Relaxed structures from a DFT study of an N vacancy near the interface of Si3N4 on the polar faces of GaN

They can include metastable forms and reference structures, such as a clean host or a free molecule. Learned potentials proposed many of the starting structures, and made any amorphous part.

A periodic cell (Ga150H42N291Si100, charge +2, net moment 1 μB), relaxed in HSE06:
583
Lattice="11.0371 11.4701 0 -11.9201 11.4701 0 -0.2932 -0.2245 23.9293" pbc="T T T"
H -4.247 10.309 0.016
H 7.38 10.353 0.07
N -1.741 12.679 0.441
N 9.718 12.67 0.489
N -0.408 18.074 0.526
N -0.007 6.577 0.611
N -2.315 4.374 0.701
N -2.735 15.853 0.684
N 5.666 16.411 0.741
N 2.191 8.861 0.839
N -0.929 9.613 0.799
N -7.167 11.072 0.771
N -4.923 13.425 0.814
N 6.56 13.384 0.796
N -8.078 14.168 0.846
N 3.426 14.154 0.807
N 0.329 15.02 0.841
N -5.794 16.44 0.755
N 1.731 20.308 0.835
N -1.368 21.084 0.807
N 0.747 3.546 0.853
N 3.051 5.769 0.885
N -3.179 7.339 0.924
N -6.212 8.059 0.892
N 5.277 8.078 0.924
N 4.389 11.165 0.921
N -10.231 11.881 0.879
N 1.274 11.893 0.882
N 2.619 17.226 0.861
N -3.607 18.809 0.938
N -4.056 10.391 1.002
N 7.457 10.391 1.071
Ga -2.241 10.953 1.314
Ga -3.178 13.951 1.251
Ga 8.311 13.952 1.271
Ga 0.417 1.665 1.383
Ga -3.649 5.547 1.448
Ga 4.75 6.251 1.42
Ga 1.776 7.027 1.366
Ga -1.356 7.822 1.377
Ga 0.853 10.167 1.398
Ga 9.276 10.949 1.383
Ga -5.387 11.73 1.446
Ga -0.032 13.133 1.366
Ga -6.228 14.631 1.411
Ga 5.265 14.614 1.418
Ga -0.968 16.328 1.414
Ga 4.307 17.719 1.413
Ga 1.342 18.481 1.356
Ga -1.777 19.287 1.356
Ga 0.413 21.63 1.409
Ga 2.577 4.071 1.465
Ga -0.542 4.843 1.451
Ga -7.557 9.324 1.49
Ga 3.93 9.33 1.51
Ga -8.538 12.353 1.459
Ga 2.927 12.395 1.527
Ga 2.148 15.54 1.456
Ga -4.075 17.013 1.453
Ga -4.48 8.604 1.551
Ga 7.017 8.594 1.584
Ga 6.198 11.743 1.618
N -1.377 7.838 3.33
N -2.256 10.93 3.294
N 9.237 10.926 3.345
N -0.083 13.204 3.34
N -3.12 13.968 3.266
N 8.352 13.961 3.283
N -0.95 16.294 3.334
N 1.252 18.547 3.344
N -1.808 19.306 3.319
N 0.356 1.732 3.356
N 2.568 3.994 3.411
N -0.516 4.817 3.365
N -3.61 5.538 3.372
N 4.817 6.314 3.391
N 1.692 7.087 3.358
N -7.567 9.354 3.408
N 3.919 9.368 3.427
N 0.819 10.117 3.374
N -5.387 11.659 3.397
N -8.442 12.409 3.409
N 3.041 12.419 3.449
N -6.265 14.727 3.369
N 5.223 14.713 3.37
N 2.138 15.458 3.397
N -4.043 17.011 3.376
N 4.373 17.775 3.379
N 0.379 21.579 3.377
N -4.477 8.604 3.456
N 7.012 8.607 3.487
N 6.125 11.663 3.507
Ga 0.806 3.499 4.011
Ga -2.272 4.262 3.991
Ga 3.025 5.799 3.978
Ga -0.051 6.593 4.021
Ga -3.134 7.327 4.015
Ga 2.126 8.855 4.027
Ga -0.949 9.641 3.978
Ga -4.023 10.421 3.996
Ga -10.233 11.91 3.993
Ga 1.235 11.915 3.999
Ga -1.83 12.701 3.985
Ga 9.658 12.702 4.019
Ga -4.907 13.459 3.95
Ga 6.585 13.479 4.019
Ga -8.017 14.197 4.026
Ga 3.467 14.21 4.049
Ga 0.364 14.974 3.992
Ga -2.707 15.73 3.978
Ga -5.815 16.493 4.02
Ga 5.659 16.495 4.019
Ga 2.582 17.269 3.977
Ga -0.489 18.061 4.017
Ga -3.56 18.789 4.025
Ga 1.686 20.318 4.023
Ga -1.374 21.098 4.002
Ga -6.25 8.076 4.05
Ga 5.236 8.076 4.069
Ga 7.488 10.401 4.067
Ga -7.132 11.148 4.053
Ga 4.348 11.15 4.091
N -2.265 4.271 5.941
N 3.024 5.801 5.949
N -0.95 9.646 5.939
N -4.027 10.412 5.946
N -1.828 12.696 5.947
N -4.912 13.455 5.923
N 0.368 14.983 5.948
N -2.705 15.744 5.93
N 2.578 17.274 5.942
N -1.387 1.222 5.978
N 0.809 3.506 5.965
N -0.064 6.58 5.97
N -3.139 7.34 5.956
N -6.256 8.091 5.983
N 5.231 8.094 6.004
N -9.349 8.87 5.97
N 2.136 8.872 5.979
N 7.464 10.406 6.002
N -7.136 11.154 5.995
N 4.347 11.158 6.026
N -10.234 11.922 5.966
N 1.246 11.929 5.967
N 6.569 13.464 5.968
N -8.016 14.208 5.977
N 3.464 14.219 5.989
N -5.802 16.5 5.961
N 5.669 16.499 5.958
N -0.507 18.051 5.963
N -3.573 18.809 5.966
N -1.389 21.111 5.956
Ga 0.384 1.726 6.633
Ga -2.708 2.494 6.609
Ga 2.58 4.017 6.593
Ga -0.498 4.785 6.59
Ga -3.599 5.549 6.556
Ga 4.788 6.293 6.594
Ga 1.715 7.08 6.587
Ga -1.379 7.874 6.591
Ga -4.481 8.627 6.56
Ga 7.011 8.614 6.594
Ga -7.587 9.368 6.606
Ga 3.899 9.367 6.622
Ga -10.666 10.146 6.628
Ga 0.811 10.151 6.608
Ga -2.269 10.916 6.591
Ga 9.228 10.908 6.637
Ga -5.363 11.678 6.587
Ga 6.126 11.678 6.617
Ga -8.474 12.429 6.615
Ga 3.005 12.441 6.621
Ga -0.068 13.207 6.612
Ga -3.16 13.964 6.577
Ga -6.244 14.71 6.584
Ga 5.231 14.721 6.61
Ga 2.131 15.499 6.599
Ga -0.943 16.26 6.588
Ga -4.034 17.019 6.567
Ga 4.338 17.77 6.594
Ga 1.268 18.555 6.594
Ga -1.815 19.342 6.613
N -0.486 4.796 8.549
N -3.605 5.564 8.49
N -6.695 6.294 8.542
N 4.793 6.288 8.546
N 1.72 7.087 8.541
N -1.375 7.905 8.55
N -4.493 8.636 8.502
N 6.998 8.629 8.536
N -7.597 9.36 8.546
N -2.275 10.924 8.549
N -5.378 11.668 8.548
N -3.165 13.976 8.53
N -6.251 14.71 8.537
N -0.935 16.271 8.542
N -4.043 17.041 8.506
N 1.267 18.566 8.537
N 0.386 1.729 8.606
N -2.72 2.504 8.558
N 2.578 4.015 8.554
N 3.897 9.361 8.569
N -10.667 10.15 8.599
N 0.822 10.156 8.584
N 9.215 10.914 8.594
N 6.111 11.673 8.574
N -8.478 12.433 8.569
N 3.006 12.45 8.572
N -0.06 13.21 8.583
N 5.223 14.714 8.556
N 2.129 15.498 8.555
N -1.816 19.379 8.562
Ga -2.277 4.311 9.125
Ga -0.056 6.603 9.121
Ga -3.169 7.356 9.086
Ga -6.255 8.093 9.125
Ga 5.243 8.076 9.136
Ga -2.719 15.777 9.127
Ga -0.5 18.078 9.147
Ga -3.584 18.826 9.133
Ga -1.393 1.233 9.212
Ga 0.835 3.512 9.235
Ga -5.354 5.027 9.153
Ga 3.026 5.789 9.173
Ga -9.352 8.864 9.228
Ga 2.132 8.863 9.193
Ga -0.943 9.701 9.23
Ga -4.043 10.404 9.169
Ga 7.443 10.401 9.198
Ga -7.162 11.142 9.166
Ga 4.323 11.161 9.163
Ga 1.262 11.936 9.249
Ga -1.841 12.71 9.18
Ga -4.928 13.448 9.176
Ga 6.551 13.458 9.2
Ga -8.017 14.211 9.196
Ga 3.449 14.236 9.211
Ga 0.382 14.998 9.23
Ga -5.789 16.484 9.158
Ga 2.563 17.281 9.191
Ga -10.213 11.911 9.285
Ga -1.375 21.151 9.299
N -2.276 4.365 11.047
N -3.17 7.38 10.998
N -5.338 4.998 11.104
N 3.021 5.788 11.135
N -0.052 6.656 11.072
N 5.248 8.043 11.081
N -6.246 8.066 11.061
N -4.052 10.4 11.139
N -7.2 11.093 11.103
N 4.278 11.12 11.103
N -1.863 12.73 11.122
N -4.924 13.428 11.144
N -8.013 14.213 11.146
N -2.731 15.822 11.053
N -5.781 16.455 11.115
N 2.553 17.29 11.135
N -0.512 18.119 11.07
N -3.582 18.855 11.05
N -1.428 1.259 11.152
N 0.832 3.535 11.235
N -9.347 8.844 11.19
N 2.142 8.833 11.191
N 7.416 10.403 11.167
N 1.275 11.93 11.228
N 6.545 13.445 11.173
N 3.444 14.247 11.168
N 0.372 15.016 11.225
N -0.936 9.775 11.253
N -10.204 11.901 11.267
N -1.377 21.222 11.334
Ga -0.515 4.864 11.642
Ga -1.437 7.939 11.605
Ga -2.71 2.596 11.702
Ga -3.611 5.631 11.717
Ga 4.808 6.246 11.713
Ga -6.688 6.274 11.672
Ga 1.71 7.03 11.71
Ga -4.5 8.601 11.683
Ga 7.003 8.597 11.712
Ga -7.56 9.291 11.748
Ga 3.951 9.311 11.666
Ga -5.448 11.627 11.708
Ga 6.035 11.641 11.729
Ga -3.155 14.047 11.692
Ga -0.973 16.353 11.655
Ga -4.052 17.101 11.723
Ga -2.368 11.024 11.842
Ga -8.426 12.428 11.849
Ga 3.042 12.459 11.843
Ga -0.101 13.207 11.828
Ga -6.25 14.675 11.761
Ga 5.215 14.708 11.765
Ga 1.222 18.534 11.827
Ga -1.838 19.378 11.755
Ga 0.35 1.712 11.853
Ga 2.624 4.019 11.893
Ga 0.894 10.155 11.898
Ga 9.116 11.01 11.874
Ga 2.142 15.544 11.901
Ga -10.562 10.115 12.028
H 0.219 1.514 13.393
H -8.137 12.59 13.44
H 3.313 12.604 13.437
H -0.225 12.999 13.372
N -2.561 3.02 13.549
N -1.566 7.942 13.497
N -5.816 11.45 13.541
N -3.002 14.435 13.547
N -0.673 5.289 13.561
N -3.382 5.812 13.633
N -6.472 6.135 13.559
N 4.975 6.113 13.624
N -4.525 8.311 13.58
N 6.973 8.303 13.613
N 5.626 11.459 13.568
N -1.15 16.682 13.59
N -3.863 17.262 13.646
N -7.448 8.698 13.748
N 4.103 8.765 13.714
N -1.949 19.3 13.658
N 3.012 4.217 13.752
N -6.317 14.576 13.839
N 2.463 15.79 13.779
N 0.935 18.612 13.753
N 1.45 7.149 13.884
N 1.536 9.914 13.871
N -2.903 11.477 13.915
N 8.549 11.462 13.919
N 5.105 14.633 13.864
H 4.402 9.719 13.999
N -9.954 9.827 13.992
H -0.483 16.02 14.009
Si -2.304 4.623 14.113
H -0.009 4.65 14.062
Si -0.352 6.968 14.085
Si -3.115 7.459 14.118
H -7.243 9.634 14.128
H -5.341 14.796 14.063
H 6.075 14.892 14.076
Si -2.79 16.056 14.083
Si -6.008 7.635 14.186
Si 5.5 7.612 14.189
Si -3.538 18.897 14.182
Si 2.452 8.561 14.317
Si 4.062 16.177 14.303
Si -0.683 18.315 14.28
H 0.417 2.698 14.413
H -0.003 14.157 14.445
Si -7.313 16.07 14.352
H -2.16 10.989 14.459
H 9.297 10.998 14.485
Si 1.914 19.825 14.493
Si -4.52 11.164 14.614
Si 6.937 11.199 14.642
Si -6.337 12.771 14.568
Si 5.146 12.83 14.558
Si -3.107 13.19 14.699
Si 8.404 13.203 14.657
N 0.562 3.455 15.082
Si 2.209 3.817 15.189
Si 0.879 10.652 15.214
N 6.809 12.876 15.241
N 0.098 14.884 15.154
Si -10.638 10.604 15.29
N -4.677 12.828 15.275
Si 1.715 15.413 15.263
N -10.437 12.278 15.542
N 1.067 12.317 15.485
Si 1.473 6.713 15.715
N -0.805 10.669 15.655
N -2.735 15.803 15.747
N -1.293 22.129 15.723
N -1.372 1.839 15.777
N -2.106 4.44 15.764
N -0.193 7.113 15.813
N -2.943 7.857 15.829
N -8.54 14.163 15.838
N 2.932 14.242 15.809
N -5.771 7.652 15.896
N 5.651 7.675 15.897
N -4.86 10.16 15.929
N -7.266 11.904 15.902
N 4.202 11.99 15.916
N -1.841 13.317 15.893
N -3.499 19.338 15.901
N 6.553 10.239 15.999
N 4.189 16.406 16.015
N -0.862 18.251 16.029
N 2.676 7.948 16.076
N -7.103 16.204 16.089
Si -0.803 3.433 16.23
N 2.127 5.282 16.197
N -8.681 8.042 16.177
Si 2.57 12.685 16.245
Si -1.327 14.939 16.163
Si -0.153 0.836 16.329
Si -0.56 12.299 16.26
Si -8.92 12.608 16.291
H -2.275 5.178 16.43
Si -4.401 8.567 16.429
H -2.896 16.586 16.365
Si 6.992 8.627 16.472
N 1.482 16.703 16.453
Si -1.542 7.606 16.836
N 1.315 10.037 16.816
H 6.2 13.762 16.753
Si 4.152 14.905 16.832
Si -7.096 7.93 16.893
Si 4.351 7.885 16.915
N -10.233 10.021 16.931
Si -6.19 10.847 16.921
Si 5.175 10.888 16.939
Si -2.141 19.048 16.928
Si -7.363 14.728 16.98
H -5.482 13.486 17.097
Si 3.533 5.305 17.155
Si 2.985 16.874 17.217
Si 0.016 17.214 17.172
Si -0.327 10.221 17.272
Si -0.857 21.682 17.338
N 4.126 9.534 17.377
N 5.513 14.126 17.433
N -7.231 9.568 17.522
Si 2.434 9.142 17.638
Si -8.978 9.166 17.598
N -0.868 15.663 17.615
H -4.438 6.052 17.735
N -6.224 13.767 17.742
N -0.382 3.547 17.77
H -5.096 17.492 17.831
N -1.068 8.893 17.902
N -9.346 12.788 17.934
N 2.147 12.787 17.894
N -0.231 0.327 18.047
N -1.853 6.412 17.988
N -0.543 11.805 17.975
N -1.667 20.381 17.961
N 4.056 6.636 18.058
N -4.352 8.738 18.142
N -2.517 17.88 18.118
N 3.63 18.165 18.102
N 3.469 3.961 18.172
N 6.936 8.826 18.181
N -5.069 11.555 18.185
H 1.401 12.175 18.203
N 3.184 15.432 18.177
H -9.93 12.064 18.323
N 6.092 11.637 18.353
H -3.134 13.565 18.618
N 0.147 18.21 18.599
Si -3.335 6.031 18.718
Si -3.994 17.435 18.808
Si -4.079 10.337 18.874
Si 5.61 13.238 18.886
Si 2.409 14.119 18.896
Si 7.221 10.401 18.988
Si -9.262 14.156 18.95
Si -1.378 3.744 19.064
N -2.252 13.645 19.117
Si -1.858 15.331 19.055
N 1.957 8.614 19.172
Si -6.035 12.699 19.175
Si -0.696 6.571 19.316
N -9.356 8.829 19.336
N -1.984 2.143 19.427
N -2.991 4.513 19.389
Si -1.521 12.127 19.418
N -3.549 15.876 19.361
Si -1.344 17.941 19.413
N -2.453 10.64 19.453
N 8.891 10.651 19.542
Si 9.857 12.123 19.49
Si -1.292 9.272 19.601
Si -4.938 8.092 19.698
Si -1.865 20.74 19.657
Si 4.253 6.146 19.799
Si 6.46 8.118 19.752
N 3.863 13.463 19.782
Si 3.843 17.762 19.817
N -0.379 5.024 19.919
Si 1.16 18.729 19.927
N -6.937 11.332 19.961
N -8.021 13.677 20.038
N 1.396 3.017 20.082
N 3.793 10.531 20.083
H 8.262 13.623 20.063
N 1.183 14.48 20.058
N -6.501 16.282 20.142
N -0.916 16.374 20.069
N -3.934 6.804 20.188
N 4.984 16.384 20.177
N -4.441 18.315 20.235
N 4.881 7.724 20.31
N -1.556 7.757 20.28
N -6.543 7.899 20.271
N -4.801 9.715 20.31
Si 1.898 10.022 20.348
N 6.167 14.111 20.261
N 2.143 17.33 20.252
N -2.038 19.207 20.349
Si -4.313 4.306 20.429
N 2.554 5.933 20.398
N 6.579 9.706 20.388
N 0.092 9.909 20.403
N -5.481 13.88 20.392
Si -4.796 15.453 20.442
N -9.788 11.761 20.52
Si 1.156 4.68 20.629
Si -9.77 10.034 20.579
N 1.748 11.8 20.571
Si 0.787 16.111 20.616
N -0.488 21.328 20.57
Si 1.95 7.548 20.732
Si 3.417 12.013 20.686
Si 4.592 14.775 20.696
Si -6.677 9.703 20.801
Si -8.145 12.146 20.792
Si -6.998 14.748 20.765
Si 4.362 9.239 21.044
H -0.241 10.651 21.016
Si 1.128 1.562 21.106
N -0.89 12.418 21.119
Si 0.741 13.041 21.084
H -0.833 22.136 21.111
N -0.481 0.839 21.236
Si -2.743 7.331 21.436
Si -3.251 18.778 21.476
N 0.255 18.797 21.536
H -0.3 19.651 21.488
N 2.703 8.881 21.581
N -8.332 9.852 21.67
N 0.578 7.359 21.822
H 0.097 8.253 21.763
Si -4.189 10.041 21.911
Si 7.211 9.973 21.935
N -3.509 11.7 22.138
N -4.15 4.364 22.191
N 7.878 11.64 22.249
N -4.559 15.742 22.174
N 0.726 4.793 22.337
N -3.264 8.679 22.311
N 4.084 14.969 22.319
N 0.374 16.263 22.318
N -2.365 17.44 22.344
N -1.954 5.966 22.364
N 8.134 8.639 22.371
N -5.929 10.113 22.396
H -4.323 12.259 22.411
N 3.716 12.32 22.385
N -7.408 15.055 22.406
N -1.396 2.976 22.547
H 5.471 6.072 22.536
N 5.355 9.911 22.468
N -7.845 12.379 22.466
Si -2.087 12.698 22.501
N -1.782 14.475 22.532
Si -1.674 1.18 22.564
N 1.665 2.252 22.597
H -6.164 6.049 22.555
N 1.251 13.717 22.585
Si -0.597 17.661 22.631
Si -0.234 6.166 22.739
H 7.133 12.184 22.699
Si -2.949 15.827 22.84
Si -2.534 4.357 22.858
Si -7.414 10.798 22.949
Si -6.143 16.154 22.934
Si 5.297 16.157 22.925
Si 2.977 13.807 23.029
Si 0.361 3.313 23.058
Si -8.5 13.837 23.059
Si -0.049 14.799 23.052
Si 4.411 11.058 23.213
H 1.967 8.648 23.742
H -1.289 9.361 23.711
H 1.491 20.097 23.745
H -1.726 20.865 23.718
H -3.505 7.281 23.843
H -6.469 7.894 23.804
H 5.028 7.921 23.838
H -3.958 18.769 23.86
